Relaxed surfaces of Y2MoO6 (P2/c)

Miller indices refer to the conventional cell with roughly a = 7.6 Å, b = 5.3 Å, c = 11.4 Å, beta = 104.4°. A slab's termination, or an adsorbate's site, needn't be the most stable one. Unless it was free, the lattice is the bulk crystal's, which may come from another functional.

A (013) slab with H added as an adsorbate (HMo12O72Y24, net moment 1 μB), relaxed in r2SCAN+U with the first 35 atoms held:
109
Lattice="7.5982 0 0 -2.8438 19.4119 0 0 0 24.3814" pbc="T T F"
O 2.366 14.385 6.537
O 2.98 0.471 6.561
O 1.641 10.414 6.923
O 0.89 17.092 6.983
O 6.477 1.525 7.115
O 0.273 3.867 7.055
O 6.299 7.075 7.239
O 5.055 17.077 7.214
O 4.258 9.57 7.32
O -0.802 13.61 7.312
O 2.768 7.389 7.356
O 4.922 3.675 7.488
Y 1.45 12.857 7.512
O 3.897 12.281 7.609
Y 3.041 16.071 7.595
Mo 0.934 18.829 7.726
Mo 2.603 9.202 7.798
Y -0.836 15.915 7.825
O 2.749 18.494 7.851
Y -2.705 19.142 7.913
Y 2.779 2.611 8.03
Mo 6.579 3.056 7.972
Y 0.659 6.165 7.95
Y 4.659 5.976 8.155
Y -1.286 9.014 8.223
Mo 5.375 12.851 8.295
O 2.484 4.763 8.513
O 0.782 8.35 8.55
O -1.202 11.323 8.538
O 4.795 14.668 8.557
O 0.941 1.724 8.684
O -0.453 18.201 8.823
O 4 0.93 8.883
O 1.437 14.933 8.9
O 6.629 5.036 8.963
O 4.864 7.886 9.51
O 2.669 9.826 9.539
O 1.178 12.482 9.805
O 6.25 2.605 9.86
O -0.658 15.558 10.029
O 3.488 16.605 10.079
O 4.79 18.944 10.121
O 1.31 6.203 10.196
O 5.14 12.742 10.206
O 2.924 2.97 10.307
O 4.225 5.338 10.342
O -0.837 9.292 10.523
Mo 2.496 4.808 10.557
Mo 1.153 14.524 10.659
Y 1.242 8.413 10.779
Y 4.944 15.003 10.829
O 1.888 18.516 10.753
Y 0.621 1.651 10.929
Y 3.019 11.707 10.91
Y 4.529 1.427 11.015
Y -0.656 11.488 10.965
Y -0.216 17.57 11.049
Y 6.358 4.731 11.09
O 2.852 14.018 11.089
Mo 3.583 18.033 11.202
O 0.826 3.871 11.317
Mo 5.1 8.394 11.267
O 3.357 7.899 11.526
O 2.418 0.396 11.574
O 4.712 10.24 11.572
O 6.234 6.985 11.668
O -0.041 13.582 11.752
O 1.263 15.934 11.771
O -2.208 16.971 11.835
O 6.403 0.633 12.026
O 1.312 10.51 12.032
O 4.953 3.377 12.363
O 2.67 5.317 12.371
O 0.999 7.96 12.925
O 3.565 12.217 12.988
O 5.193 14.345 13.029
O 3.309 17.633 12.97
O -0.9 11.385 13.208
O 1.121 1.879 13.284
O 6.875 4.891 13.343
O -0.018 17.824 13.31
O 5.067 8.415 13.374
Mo 2.322 0.333 13.523
Y 1.263 4.016 13.567
Y 3.023 7.236 13.645
Y 4.79 10.609 13.848
O 3.912 0.963 13.905
Y -0.758 7.061 13.887
Mo 0.996 10.138 13.916
Y -0.144 13.451 13.977
O 2.014 14.086 14.022
Mo 4.976 3.999 14.089
Y -1.975 16.726 14.05
Mo 3.83 13.773 14.158
Y 6.221 0.28 14.316
Y 1.677 16.551 14.284
O 2.657 9.49 14.365
O 4.816 5.836 14.501
O -2.037 18.955 14.497
O 3.323 3.649 14.596
O -0.315 15.471 14.695
O -0.261 9.246 14.81
O 1.113 11.629 14.815
O 1.356 6.083 14.899
O 3.899 15.462 14.919
O 5.966 2.87 15.001
O 4.655 12.662 15.273
O 2.398 18.212 15.34
H 1.536 5.906 15.827

A (013) slab with H added as an adsorbate (HMo12O72Y24, net moment 1 μB), relaxed in r2SCAN+U with the first 35 atoms held:
109
Lattice="7.5982 0 0 -2.8438 19.4119 0 0 0 24.3814" pbc="T T F"
O 2.366 14.385 6.537
O 2.98 0.471 6.561
O 1.641 10.414 6.923
O 0.89 17.092 6.983
O 6.477 1.525 7.115
O 0.273 3.867 7.055
O 6.299 7.075 7.239
O 5.055 17.077 7.214
O 4.258 9.57 7.32
O -0.802 13.61 7.312
O 2.768 7.389 7.356
O 4.922 3.675 7.488
Y 1.45 12.857 7.512
O 3.897 12.281 7.609
Y 3.041 16.071 7.595
Mo 0.934 18.829 7.726
Mo 2.603 9.202 7.798
Y -0.836 15.915 7.825
O 2.749 18.494 7.851
Y -2.705 19.142 7.913
Y 2.779 2.611 8.03
Mo 6.579 3.056 7.972
Y 0.659 6.165 7.95
Y 4.659 5.976 8.155
Y -1.286 9.014 8.223
Mo 5.375 12.851 8.295
O 2.484 4.763 8.513
O 0.782 8.35 8.55
O -1.202 11.323 8.538
O 4.795 14.668 8.557
O 0.941 1.724 8.684
O -0.453 18.201 8.823
O 4 0.93 8.883
O 1.437 14.933 8.9
O 6.629 5.036 8.963
O 4.866 7.866 9.51
O 2.683 9.832 9.526
O 1.159 12.519 9.797
O 6.271 2.593 9.86
O -0.667 15.582 10.03
O 3.497 16.615 10.104
O 4.792 18.969 10.139
O 1.305 6.185 10.209
O 5.146 12.753 10.204
O 2.901 2.943 10.31
O 4.228 5.301 10.333
O -0.858 9.278 10.522
Mo 2.495 4.815 10.569
Mo 1.145 14.514 10.661
Y 1.245 8.456 10.796
Y 4.954 14.983 10.841
O 1.897 18.543 10.767
Y 0.647 1.671 10.897
Y 2.972 11.68 10.909
Y 4.577 1.468 10.962
Y -0.662 11.458 11.011
Y -0.208 17.561 11.036
Y 6.368 4.757 11.105
O 2.84 14.041 11.095
Mo 3.587 18.037 11.215
Mo 5.094 8.389 11.275
O 0.824 3.851 11.351
O 3.354 7.894 11.521
O 4.695 10.236 11.579
O 2.451 0.407 11.672
O 6.207 6.954 11.677
O -0.049 13.582 11.761
O 1.237 15.952 11.778
O 1.321 10.532 11.948
O -2.193 16.991 11.853
O 6.4 0.674 12.075
O 4.946 3.371 12.357
O 2.677 5.317 12.364
O 0.965 7.904 12.895
O 3.608 12.288 12.955
O 3.309 17.653 12.983
O 5.199 14.406 13.07
O 1.199 1.845 13.335
O -0.926 11.336 13.262
O -0.036 17.907 13.322
O 6.879 4.856 13.368
O 5.091 8.41 13.36
Mo 2.226 0.294 13.578
Y 1.291 4.069 13.578
Y 2.987 7.35 13.677
Y -0.761 7.067 13.909
Mo 0.854 10.142 13.938
Y 4.663 10.576 13.881
Y -0.117 13.388 14.007
O 2.011 14.133 13.985
Mo 4.988 3.986 14.092
Y -2 16.627 14.057
Mo 3.805 13.763 14.154
O 3.696 0.888 14.264
O 2.702 9.491 14.296
Y 1.708 16.491 14.284
Y 6.143 0.281 14.356
O 4.829 5.793 14.533
O 3.333 3.615 14.576
O -2.04 18.966 14.561
O -0.289 15.496 14.686
O 1.136 11.725 14.783
O 1.381 6.052 14.901
O -0.232 9.122 14.924
O 3.87 15.49 14.927
O 5.952 2.784 14.969
O 4.57 12.672 15.311
O 2.37 18.195 15.347
H 1.57 5.905 15.832

A (013) slab with H added as an adsorbate (HMo12O72Y24, net moment 1 μB), relaxed in r2SCAN+U with the first 35 atoms held:
109
Lattice="7.5982 0 0 -2.8438 19.4119 0 0 0 24.3814" pbc="T T F"
O 2.366 14.385 6.537
O 2.98 0.471 6.561
O 1.641 10.414 6.923
O 0.89 17.092 6.983
O 6.477 1.525 7.115
O 0.273 3.867 7.055
O 6.299 7.075 7.239
O 5.055 17.077 7.214
O 4.258 9.57 7.32
O -0.802 13.61 7.312
O 2.768 7.389 7.356
O 4.922 3.675 7.488
Y 1.45 12.857 7.512
O 3.897 12.281 7.609
Y 3.041 16.071 7.595
Mo 0.934 18.829 7.726
Mo 2.603 9.202 7.798
Y -0.836 15.915 7.825
O 2.749 18.494 7.851
Y -2.705 19.142 7.913
Y 2.779 2.611 8.03
Mo 6.579 3.056 7.972
Y 0.659 6.165 7.95
Y 4.659 5.976 8.155
Y -1.286 9.014 8.223
Mo 5.375 12.851 8.295
O 2.484 4.763 8.513
O 0.782 8.35 8.55
O -1.202 11.323 8.538
O 4.795 14.668 8.557
O 0.941 1.724 8.684
O -0.453 18.201 8.823
O 4 0.93 8.883
O 1.437 14.933 8.9
O 6.629 5.036 8.963
O 4.868 7.874 9.508
O 2.68 9.808 9.539
O 1.192 12.412 9.777
O 6.264 2.605 9.862
O -0.716 15.621 10.021
O 3.476 16.621 10.102
O 4.772 18.973 10.139
O 1.298 6.186 10.207
O 5.163 12.737 10.209
O 2.901 2.954 10.309
O 4.221 5.314 10.343
O -0.847 9.292 10.532
Mo 2.49 4.806 10.558
Mo 1.155 14.552 10.67
Y 1.243 8.429 10.779
Y 4.926 14.98 10.84
O 1.885 18.556 10.771
Y 0.628 1.659 10.909
Y -0.601 11.526 10.936
Y 3.017 11.745 10.898
Y 4.568 1.452 10.963
Y -0.216 17.537 11.048
Y 6.361 4.745 11.098
O 2.904 13.986 11.127
Mo 3.572 18.036 11.212
O 0.823 3.857 11.348
Mo 5.092 8.396 11.26
O 3.353 7.874 11.519
O 4.685 10.213 11.594
O 2.442 0.424 11.686
O 6.217 6.971 11.679
O -0.012 13.56 11.808
O 1.198 16.019 11.872
O -2.228 16.992 11.87
O 1.319 10.495 12.045
O 6.387 0.696 12.071
O 4.935 3.372 12.365
O 2.666 5.315 12.374
O 0.995 7.929 12.917
O 3.567 12.197 13.02
O 3.301 17.7 12.993
O 5.198 14.341 13.065
O -0.896 11.348 13.214
O 1.17 1.86 13.33
O 6.867 4.873 13.36
O 5.052 8.395 13.388
O -0.086 17.933 13.353
Mo 2.206 0.306 13.589
Y 1.27 4.057 13.578
Y 3.014 7.251 13.641
Y -0.77 7.067 13.887
Mo 0.976 10.138 13.92
Y 4.802 10.577 13.855
Y -0.181 13.437 13.968
Mo 4.967 3.991 14.092
O 1.984 14.03 14.099
Y -2.038 16.665 14.055
Mo 3.803 13.732 14.153
Y 1.678 16.465 14.218
O 3.676 0.91 14.276
Y 6.105 0.257 14.356
O 2.642 9.483 14.364
O 4.812 5.815 14.519
O 3.311 3.639 14.591
O -2.073 18.998 14.579
O -0.335 15.501 14.665
O -0.276 9.221 14.809
O 1.087 11.608 14.841
O 1.357 6.065 14.902
O 3.839 15.481 14.867
O 5.936 2.819 14.984
O 4.638 12.678 15.306
O 2.327 18.163 15.322
H 1.549 5.909 15.832

A (013) slab with H added as an adsorbate (HMo12O72Y24, net moment 1 μB), relaxed in r2SCAN+U with the first 35 atoms held:
109
Lattice="7.5982 0 0 -2.8438 19.4119 0 0 0 24.3814" pbc="T T F"
O 2.366 14.385 6.537
O 2.98 0.471 6.561
O 1.641 10.414 6.923
O 0.89 17.092 6.983
O 6.477 1.525 7.115
O 0.273 3.867 7.055
O 6.299 7.075 7.239
O 5.055 17.077 7.214
O 4.258 9.57 7.32
O -0.802 13.61 7.312
O 2.768 7.389 7.356
O 4.922 3.675 7.488
Y 1.45 12.857 7.512
O 3.897 12.281 7.609
Y 3.041 16.071 7.595
Mo 0.934 18.829 7.726
Mo 2.603 9.202 7.798
Y -0.836 15.915 7.825
O 2.749 18.494 7.851
Y -2.705 19.142 7.913
Y 2.779 2.611 8.03
Mo 6.579 3.056 7.972
Y 0.659 6.165 7.95
Y 4.659 5.976 8.155
Y -1.286 9.014 8.223
Mo 5.375 12.851 8.295
O 2.484 4.763 8.513
O 0.782 8.35 8.55
O -1.202 11.323 8.538
O 4.795 14.668 8.557
O 0.941 1.724 8.684
O -0.453 18.201 8.823
O 4 0.93 8.883
O 1.437 14.933 8.9
O 6.629 5.036 8.963
O 4.871 7.876 9.534
O 2.667 9.841 9.537
O 1.18 12.507 9.805
O 6.251 2.592 9.859
O -0.653 15.55 10.034
O 3.487 16.61 10.072
O 4.775 18.959 10.112
O 1.337 6.224 10.199
O 5.137 12.749 10.207
O 2.901 2.943 10.304
O 4.23 5.307 10.317
O -0.831 9.291 10.537
Mo 2.488 4.803 10.558
Mo 1.156 14.514 10.651
Y 1.26 8.433 10.768
Y 4.945 14.995 10.829
O 1.889 18.515 10.769
Y 0.645 1.688 10.926
Y 3.015 11.699 10.914
Y 4.527 1.443 11.013
Y -0.682 11.463 10.967
Y 6.328 4.713 11.09
O 2.857 14.027 11.102
Y -0.194 17.555 11.054
Mo 3.591 18.046 11.184
O 0.823 3.894 11.314
Mo 5.11 8.36 11.315
O 2.401 0.361 11.578
O 3.367 7.887 11.576
O 4.697 10.248 11.58
O 6.267 6.96 11.669
O -0.043 13.574 11.749
O 1.254 15.917 11.793
O -2.206 16.99 11.798
O 6.414 0.63 12.032
O 1.318 10.577 12.03
O 4.928 3.335 12.348
O 2.722 5.286 12.347
O 0.964 8.15 12.921
O 3.582 12.28 13.005
O 3.349 17.613 12.969
O 5.234 14.411 13.085
O -0.983 11.46 13.203
O 1.138 1.873 13.291
O 6.808 4.82 13.317
O 5.132 8.42 13.364
O -0.064 17.754 13.361
Mo 2.306 0.339 13.517
Y 1.267 4.104 13.629
Y 2.947 7.138 13.73
Y 4.784 10.555 13.833
O 3.918 0.927 13.863
Y -0.661 6.981 13.928
Mo 1.045 10.055 13.908
Y -0.13 13.348 13.917
Y -2.126 16.825 13.987
Mo 4.987 3.97 14.078
O 1.976 14.148 14.065
Mo 3.808 13.794 14.159
Y 6.245 0.431 14.311
Y 1.755 16.655 14.285
O 2.692 9.46 14.422
O 4.822 5.794 14.511
O -2.068 18.98 14.502
O 3.339 3.606 14.573
O 1.292 6.084 14.628
O 1.128 11.634 14.712
O -0.246 9.289 14.851
O 3.864 15.527 14.907
O 5.967 2.791 14.977
O -0.399 15.471 15.02
O 4.585 12.75 15.342
O 2.464 18.28 15.328
H -0.531 15.408 15.973

A (013) slab with H added as an adsorbate (HMo12O72Y24, net moment 1 μB), relaxed in r2SCAN+U with the first 35 atoms held:
109
Lattice="7.5982 0 0 -2.8438 19.4119 0 0 0 24.3814" pbc="T T F"
O 2.366 14.385 6.537
O 2.98 0.471 6.561
O 1.641 10.414 6.923
O 0.89 17.092 6.983
O 6.477 1.525 7.115
O 0.273 3.867 7.055
O 6.299 7.075 7.239
O 5.055 17.077 7.214
O 4.258 9.57 7.32
O -0.802 13.61 7.312
O 2.768 7.389 7.356
O 4.922 3.675 7.488
Y 1.45 12.857 7.512
O 3.897 12.281 7.609
Y 3.041 16.071 7.595
Mo 0.934 18.829 7.726
Mo 2.603 9.202 7.798
Y -0.836 15.915 7.825
O 2.749 18.494 7.851
Y -2.705 19.142 7.913
Y 2.779 2.611 8.03
Mo 6.579 3.056 7.972
Y 0.659 6.165 7.95
Y 4.659 5.976 8.155
Y -1.286 9.014 8.223
Mo 5.375 12.851 8.295
O 2.484 4.763 8.513
O 0.782 8.35 8.55
O -1.202 11.323 8.538
O 4.795 14.668 8.557
O 0.941 1.724 8.684
O -0.453 18.201 8.823
O 4 0.93 8.883
O 1.437 14.933 8.9
O 6.629 5.036 8.963
O 4.877 7.855 9.531
O 2.67 9.835 9.533
O 1.185 12.521 9.807
O 6.273 2.59 9.86
O -0.657 15.585 10.034
O 3.485 16.622 10.099
O 4.762 18.995 10.12
O 1.324 6.2 10.208
O 5.141 12.751 10.204
O 2.884 2.923 10.306
O 4.23 5.276 10.32
O -0.83 9.277 10.521
Mo 2.487 4.801 10.567
Mo 1.158 14.516 10.66
Y 1.259 8.437 10.769
O 1.89 18.542 10.788
Y 0.659 1.701 10.898
Y 3.026 11.702 10.934
Y 4.968 14.979 10.87
Y 4.578 1.474 10.965
Y -0.669 11.456 10.952
Y -0.19 17.552 11.048
Y 6.342 4.735 11.104
O 2.852 14.051 11.113
Mo 3.594 18.052 11.198
Mo 5.108 8.363 11.313
O 0.827 3.874 11.351
O 3.363 7.875 11.553
O 4.718 10.232 11.55
O 2.435 0.379 11.665
O 6.271 6.954 11.673
O -0.066 13.59 11.726
O 1.229 15.937 11.809
O -2.212 17.039 11.806
O 1.304 10.552 12.002
O 6.41 0.673 12.073
O 4.923 3.331 12.343
O 2.72 5.295 12.347
O 0.971 8.117 12.908
O 3.543 12.188 12.979
O 3.329 17.662 12.989
O 5.262 14.503 13.095
O -0.928 11.425 13.176
O 1.211 1.839 13.338
O 6.81 4.814 13.332
O 5.105 8.409 13.354
O -0.097 17.853 13.355
Mo 2.212 0.297 13.56
Y 1.281 4.155 13.658
Y 2.935 7.196 13.715
Y 4.782 10.598 13.828
Y -0.66 7.011 13.921
Mo 1.017 10.107 13.894
Y -0.179 13.373 13.928
Y -2.202 16.733 14.001
Mo 4.989 3.97 14.079
O 1.912 14.16 14.062
O 3.712 0.861 14.215
Mo 3.796 13.756 14.186
Y 1.792 16.548 14.306
Y 6.145 0.379 14.358
O 2.668 9.488 14.391
O 4.82 5.776 14.521
O 3.337 3.588 14.557
O 1.298 6.088 14.639
O -2.071 18.996 14.559
O -0.255 9.279 14.819
O 1.101 11.643 14.755
O 3.784 15.603 14.915
O 5.956 2.757 14.96
O -0.404 15.544 15.027
O 4.747 12.678 15.236
O 2.423 18.244 15.359
H -0.495 15.486 15.985

A (013) slab with H added as an adsorbate (HMo12O72Y24, net moment 1 μB), relaxed in r2SCAN+U with the first 35 atoms held:
109
Lattice="7.5982 0 0 -2.8438 19.4119 0 0 0 24.3814" pbc="T T F"
O 2.366 14.385 6.537
O 2.98 0.471 6.561
O 1.641 10.414 6.923
O 0.89 17.092 6.983
O 6.477 1.525 7.115
O 0.273 3.867 7.055
O 6.299 7.075 7.239
O 5.055 17.077 7.214
O 4.258 9.57 7.32
O -0.802 13.61 7.312
O 2.768 7.389 7.356
O 4.922 3.675 7.488
Y 1.45 12.857 7.512
O 3.897 12.281 7.609
Y 3.041 16.071 7.595
Mo 0.934 18.829 7.726
Mo 2.603 9.202 7.798
Y -0.836 15.915 7.825
O 2.749 18.494 7.851
Y -2.705 19.142 7.913
Y 2.779 2.611 8.03
Mo 6.579 3.056 7.972
Y 0.659 6.165 7.95
Y 4.659 5.976 8.155
Y -1.286 9.014 8.223
Mo 5.375 12.851 8.295
O 2.484 4.763 8.513
O 0.782 8.35 8.55
O -1.202 11.323 8.538
O 4.795 14.668 8.557
O 0.941 1.724 8.684
O -0.453 18.201 8.823
O 4 0.93 8.883
O 1.437 14.933 8.9
O 6.629 5.036 8.963
O 4.886 7.843 9.463
O 2.66 9.857 9.531
O 1.179 12.519 9.803
O 6.274 2.593 9.866
O -0.666 15.586 10.024
O 3.508 16.614 10.089
O 4.804 18.971 10.141
O 1.293 6.175 10.238
O 5.123 12.739 10.205
O 2.846 2.927 10.335
O 4.23 5.251 10.325
O -0.827 9.297 10.502
Mo 2.486 4.807 10.588
Mo 1.152 14.499 10.655
Y 1.232 8.469 10.757
Y 4.958 14.975 10.841
O 1.901 18.518 10.761
Y 0.667 1.703 10.912
Y 3.017 11.674 10.924
Y 4.577 1.419 10.952
Y -0.689 11.437 10.956
Y -0.204 17.553 11.044
Y 6.341 4.746 11.087
O 2.845 14.028 11.124
Mo 3.605 18.033 11.211
Mo 5.057 8.314 11.283
O 0.793 3.894 11.444
O 3.239 7.888 11.58
O 4.65 10.191 11.63
O 2.452 0.405 11.677
O -0.079 13.593 11.726
O 6.176 6.894 11.766
O 1.235 15.929 11.79
O -2.204 16.983 11.851
O 1.291 10.624 12.025
O 6.412 0.633 12.067
O 4.96 3.23 12.379
O 2.762 5.288 12.37
O 0.842 8.201 12.923
O 3.602 12.229 13.004
O 3.295 17.631 12.98
O 5.206 14.358 13.065
O -0.927 11.373 13.203
O -0.048 17.895 13.316
O 1.247 1.86 13.374
O 6.684 4.79 13.467
Mo 2.222 0.298 13.588
O 4.945 8.309 13.597
Y 1.34 4.186 13.681
Y 2.795 7.383 13.656
Mo 0.875 10.211 13.91
Y 4.785 10.475 13.868
Y -0.734 7.116 13.978
Y -0.19 13.434 13.957
O 1.979 14.05 14.041
Mo 5.141 3.777 14.102
Y -2.023 16.629 14.05
Mo 3.798 13.716 14.157
O 3.706 0.854 14.283
Y 1.696 16.441 14.269
Y 6.129 0.158 14.358
O 2.559 9.604 14.366
O 3.442 3.701 14.609
O 1.248 6.11 14.62
O -2.049 18.945 14.56
O -0.321 15.486 14.673
O 1.021 11.691 14.849
O -0.371 9.333 14.857
O 3.844 15.473 14.872
O 5.976 2.498 14.955
O 5.031 5.634 15.018
O 4.595 12.691 15.342
O 2.35 18.097 15.379
H 4.328 5.612 15.678

A (013) slab with H added as an adsorbate (HMo12O72Y24, net moment 1 μB), relaxed in r2SCAN+U with the first 35 atoms held:
109
Lattice="7.5982 0 0 -2.8438 19.4119 0 0 0 24.3814" pbc="T T F"
O 2.366 14.385 6.537
O 2.98 0.471 6.561
O 1.641 10.414 6.923
O 0.89 17.092 6.983
O 6.477 1.525 7.115
O 0.273 3.867 7.055
O 6.299 7.075 7.239
O 5.055 17.077 7.214
O 4.258 9.57 7.32
O -0.802 13.61 7.312
O 2.768 7.389 7.356
O 4.922 3.675 7.488
Y 1.45 12.857 7.512
O 3.897 12.281 7.609
Y 3.041 16.071 7.595
Mo 0.934 18.829 7.726
Mo 2.603 9.202 7.798
Y -0.836 15.915 7.825
O 2.749 18.494 7.851
Y -2.705 19.142 7.913
Y 2.779 2.611 8.03
Mo 6.579 3.056 7.972
Y 0.659 6.165 7.95
Y 4.659 5.976 8.155
Y -1.286 9.014 8.223
Mo 5.375 12.851 8.295
O 2.484 4.763 8.513
O 0.782 8.35 8.55
O -1.202 11.323 8.538
O 4.795 14.668 8.557
O 0.941 1.724 8.684
O -0.453 18.201 8.823
O 4 0.93 8.883
O 1.437 14.933 8.9
O 6.629 5.036 8.963
O 4.874 7.864 9.525
O 2.67 9.842 9.533
O 1.183 12.505 9.797
O 6.288 2.584 9.854
O -0.661 15.584 10.026
O 3.506 16.626 10.082
O -2.778 18.959 10.141
O 1.322 6.211 10.201
O 5.138 12.749 10.205
O 2.866 2.935 10.31
O 4.23 5.278 10.318
O -0.842 9.286 10.526
Mo 2.484 4.806 10.569
Mo 1.153 14.526 10.659
Y 1.249 8.444 10.753
Y 4.949 15.005 10.829
O 1.9 18.523 10.77
Y 0.674 1.697 10.906
Y 3.021 11.702 10.904
Y 4.582 1.46 10.978
Y -0.66 11.476 10.956
Y -0.212 17.581 11.041
Y 6.32 4.701 11.125
O 2.847 14.035 11.106
Mo 3.599 18.047 11.22
Mo 5.104 8.362 11.299
O 0.823 3.892 11.401
O 3.346 7.907 11.529
O 4.71 10.231 11.581
O 2.463 0.413 11.682
O 6.246 6.957 11.688
O -0.056 13.593 11.735
O 1.238 15.945 11.782
O -2.195 16.98 11.85
O 1.315 10.592 12.005
O 6.429 0.602 12.063
O 4.997 3.226 12.326
O 2.727 5.349 12.335
O 0.933 8.156 12.898
O 3.598 12.226 12.982
O 5.198 14.364 13.046
O 3.305 17.602 12.982
O -0.906 11.387 13.194
O -0.053 17.89 13.32
O 1.208 1.841 13.353
O 6.728 4.868 13.409
O 5.068 8.385 13.371
Mo 2.206 0.309 13.594
Y 1.359 4.169 13.687
Y 2.887 7.27 13.668
Y 4.802 10.552 13.843
Y -0.651 7.055 13.95
Mo 0.963 10.161 13.893
Y -0.151 13.428 13.963
O 2.005 14.066 14.019
Y -2.011 16.648 14.047
Mo 5.133 3.795 14.136
Mo 3.822 13.736 14.153
O 3.672 0.853 14.314
Y 1.692 16.477 14.275
Y 6.14 0.204 14.362
O 2.64 9.541 14.351
O 3.341 3.721 14.556
O 1.295 6.143 14.639
O -2.056 18.936 14.567
O -0.317 15.473 14.667
O 4.797 5.853 14.833
O -0.296 9.307 14.828
O 1.099 11.658 14.801
O 6.011 2.488 14.934
O 3.874 15.449 14.913
O 4.638 12.657 15.293
O 2.361 18.116 15.374
H 4.216 5.689 15.588

A (013) slab with H added as an adsorbate (HMo12O72Y24, net moment 1 μB), relaxed in r2SCAN+U with the first 35 atoms held:
109
Lattice="7.5982 0 0 -2.8438 19.4119 0 0 0 24.3814" pbc="T T F"
O 2.366 14.385 6.537
O 2.98 0.471 6.561
O 1.641 10.414 6.923
O 0.89 17.092 6.983
O 6.477 1.525 7.115
O 0.273 3.867 7.055
O 6.299 7.075 7.239
O 5.055 17.077 7.214
O 4.258 9.57 7.32
O -0.802 13.61 7.312
O 2.768 7.389 7.356
O 4.922 3.675 7.488
Y 1.45 12.857 7.512
O 3.897 12.281 7.609
Y 3.041 16.071 7.595
Mo 0.934 18.829 7.726
Mo 2.603 9.202 7.798
Y -0.836 15.915 7.825
O 2.749 18.494 7.851
Y -2.705 19.142 7.913
Y 2.779 2.611 8.03
Mo 6.579 3.056 7.972
Y 0.659 6.165 7.95
Y 4.659 5.976 8.155
Y -1.286 9.014 8.223
Mo 5.375 12.851 8.295
O 2.484 4.763 8.513
O 0.782 8.35 8.55
O -1.202 11.323 8.538
O 4.795 14.668 8.557
O 0.941 1.724 8.684
O -0.453 18.201 8.823
O 4 0.93 8.883
O 1.437 14.933 8.9
O 6.629 5.036 8.963
O 4.873 7.864 9.528
O 2.667 9.836 9.538
O 1.19 12.515 9.803
O 6.273 2.603 9.857
O -0.637 15.599 10.034
O 3.52 16.568 10.072
O 4.755 18.988 10.108
O 1.31 6.187 10.218
O 5.13 12.745 10.206
O 2.891 2.934 10.297
O 4.229 5.288 10.327
O -0.838 9.289 10.531
Mo 2.494 4.79 10.571
Mo 1.165 14.53 10.656
Y 1.25 8.428 10.772
Y 4.954 15.026 10.822
Y 0.63 1.669 10.876
Y 3.02 11.698 10.907
O 1.828 18.614 10.858
Y 4.585 1.456 10.955
Y -0.671 11.476 10.964
Y -0.194 17.593 11.045
Y 6.36 4.725 11.101
O 2.847 14.03 11.13
Mo 3.58 18.025 11.231
Mo 5.102 8.357 11.308
O 0.836 3.843 11.383
O 3.359 7.873 11.554
O 4.696 10.226 11.582
O 2.409 0.453 11.737
O 6.266 6.957 11.67
O -0.049 13.602 11.726
O 1.258 15.956 11.812
O -2.167 16.964 11.893
O 1.316 10.571 12.018
O 6.437 0.808 12.116
O 4.9 3.367 12.344
O 2.71 5.296 12.355
O 0.962 8.124 12.914
O 3.578 12.216 13.007
O 5.21 14.347 13.063
O 3.267 17.759 13.082
O -0.951 11.431 13.188
O 6.814 4.819 13.335
O 5.102 8.39 13.364
O -0.021 17.906 13.372
O 1.151 1.81 13.546
Mo 2.253 0.315 13.613
Y 1.279 4.14 13.671
Y 2.931 7.179 13.718
Y 4.819 10.533 13.846
Y -0.664 6.999 13.925
Mo 1.012 10.105 13.899
Y -0.147 13.418 13.95
O 1.991 14.091 13.987
Y -2.017 16.662 14.04
Mo 4.994 3.967 14.074
Mo 3.82 13.735 14.135
Y 6.33 0.432 14.229
Y 1.702 16.431 14.16
O 3.756 0.862 14.275
O 2.667 9.484 14.391
O 4.824 5.778 14.522
O 3.349 3.593 14.581
O 1.294 6.085 14.648
O -2.02 18.918 14.606
O -0.282 15.493 14.654
O -0.287 9.299 14.816
O 1.117 11.637 14.759
O 5.979 2.73 14.919
O 3.825 15.492 14.867
O 4.609 12.705 15.323
O 2.438 18.207 15.481
H 2.097 18.417 16.354
